Relaxed point defects in MnHf29N40 (Cm)

Each is one defect in a periodic cell, named by the atoms that it adds and removes. Nearby atoms may have rearranged, and its site needn't be the most stable one. Unless it was free, the lattice is the bulk crystal's, which may come from another functional.

One N vacancy (Hf58Mn2N79, net moment 7 μB), relaxed in r2SCAN:
139
Lattice="-10.5716 0 -0.0197 2.9953 0 -10.8111 0 -15.9635 0" pbc="T T T"
Hf -2.3 -14.383 -10.819
Hf 2.976 -12.761 -10.806
Hf -7.572 -9.57 -10.826
Hf -7.572 -6.393 -10.826
Hf 2.976 -3.203 -10.806
Hf -2.3 -1.58 -10.819
N 1.546 -7.982 -10.301
N 1.555 -14.363 -10.23
N -3.744 -12.808 -10.242
N 1.553 -11.177 -10.217
N -3.733 -9.597 -10.244
N -3.733 -6.367 -10.244
N 1.553 -4.786 -10.217
N -3.744 -3.155 -10.242
N 1.555 -1.6 -10.23
N -3.707 0 -10.135
Hf -5.111 -11.176 -9.357
Hf 0.15 -9.585 -9.384
Hf -5.033 -7.982 -9.353
Hf 0.15 -6.378 -9.384
Hf -5.111 -4.788 -9.357
Hf 0.21 0 -9.389
Hf -5.103 -14.384 -9.343
Hf 0.171 -12.774 -9.348
Hf 0.171 -3.19 -9.348
Hf -5.103 -1.579 -9.343
N -1.175 -14.383 -8.984
N -6.472 -12.772 -8.979
N -1.183 -11.198 -8.972
N -6.435 -9.57 -8.978
N -1.181 -7.982 -9.016
N -6.435 -6.393 -8.978
N -1.183 -4.765 -8.972
N -6.472 -3.192 -8.979
N -1.175 -1.58 -8.984
N -6.472 0 -8.979
N 0.375 -12.788 -7.251
N 0.361 -9.575 -7.267
N 0.361 -6.388 -7.267
N 0.375 -3.175 -7.251
N 0.395 0 -7.276
N -4.923 -14.363 -7.245
N -4.917 -11.197 -7.241
N -4.883 -7.982 -7.232
N -4.917 -4.767 -7.241
N -4.923 -1.6 -7.245
Hf -1.006 -14.347 -6.915
Hf -6.27 -12.761 -6.917
Hf -0.974 -11.17 -6.893
Hf -6.25 -9.571 -6.902
Hf -0.99 -7.982 -6.914
Hf -6.25 -6.392 -6.902
Hf -0.974 -4.794 -6.893
Hf -6.27 -3.202 -6.917
Hf -1.006 -1.616 -6.915
Hf -6.259 0 -6.877
N -2.354 -12.776 -6.018
N -7.644 -11.187 -6.018
N -2.365 -9.578 -5.997
N -7.637 -7.982 -6.03
N -2.365 -6.386 -5.997
N -7.644 -4.776 -6.018
N -2.354 -3.187 -6.018
N -2.359 0 -6.026
N -7.638 -14.409 -5.939
N -7.638 -1.555 -5.939
Hf 1.411 0 -5.556
Hf -3.771 -14.371 -5.425
Hf 1.492 -12.777 -5.394
Hf -3.781 -11.159 -5.399
Hf 1.492 -9.58 -5.428
Hf -3.781 -7.982 -5.359
Hf 1.492 -6.383 -5.428
Hf -3.781 -4.804 -5.399
Hf 1.492 -3.186 -5.394
Hf -3.771 -1.593 -5.425
N 0.072 -14.395 -4.815
N -5.229 -12.806 -4.765
N 0.07 -11.186 -4.82
N -5.224 -9.587 -4.799
N 0.066 -7.982 -4.827
N -5.224 -6.377 -4.799
N 0.07 -4.778 -4.82
N -5.229 -3.158 -4.765
N 0.072 -1.569 -4.815
N -5.233 0 -4.805
Hf -6.522 -14.314 -3.953
Hf -6.522 -1.649 -3.953
Hf -1.318 -12.762 -3.918
Hf -6.62 -11.168 -3.928
Hf -1.295 -9.566 -3.904
Hf -6.624 -7.982 -3.938
Hf -1.295 -6.398 -3.904
Hf -6.62 -4.795 -3.928
Hf -1.318 -3.202 -3.918
Hf -1.311 0 -3.926
N -2.664 -14.363 -3.578
N -7.952 -12.815 -3.581
N -2.665 -11.17 -3.572
N -7.966 -9.586 -3.585
N -7.966 -6.378 -3.585
N -2.665 -4.793 -3.572
N -7.952 -3.148 -3.581
N -2.664 -1.601 -3.578
N -2.623 -7.982 -3.488
N -6.502 -14.513 -1.867
N -6.435 -11.216 -1.855
N -6.422 -7.982 -1.866
N -6.435 -4.748 -1.855
N -6.502 -1.45 -1.867
N -1.123 0 -1.853
N -1.126 -12.761 -1.842
N -1.058 -9.612 -1.849
N -1.058 -6.351 -1.849
N -1.126 -3.203 -1.842
Hf -2.475 -14.354 -1.482
Hf -7.791 -12.85 -1.493
Hf -2.487 -11.119 -1.486
Hf -7.762 -9.595 -1.478
Mn -2.212 -7.982 -1.524
Hf -7.762 -6.368 -1.478
Hf -2.487 -4.845 -1.486
Hf -7.791 -3.113 -1.493
Hf -2.475 -1.61 -1.482
Mn -7.693 0 -1.306
N -9.117 -14.386 -0.606
N -3.87 -12.803 -0.612
N -9.142 -11.187 -0.599
N -3.885 -9.658 -0.574
N -9.119 -7.982 -0.598
N -3.885 -6.305 -0.574
N -9.142 -4.777 -0.599
N -3.87 -3.161 -0.612
N -9.117 -1.577 -0.606
N -3.847 0 -0.602
Hf -5.167 -7.982 -0.147
Hf -10.501 0 -0.092
Hf -5.305 -11.189 -0.016
Hf -5.305 -4.774 -0.016
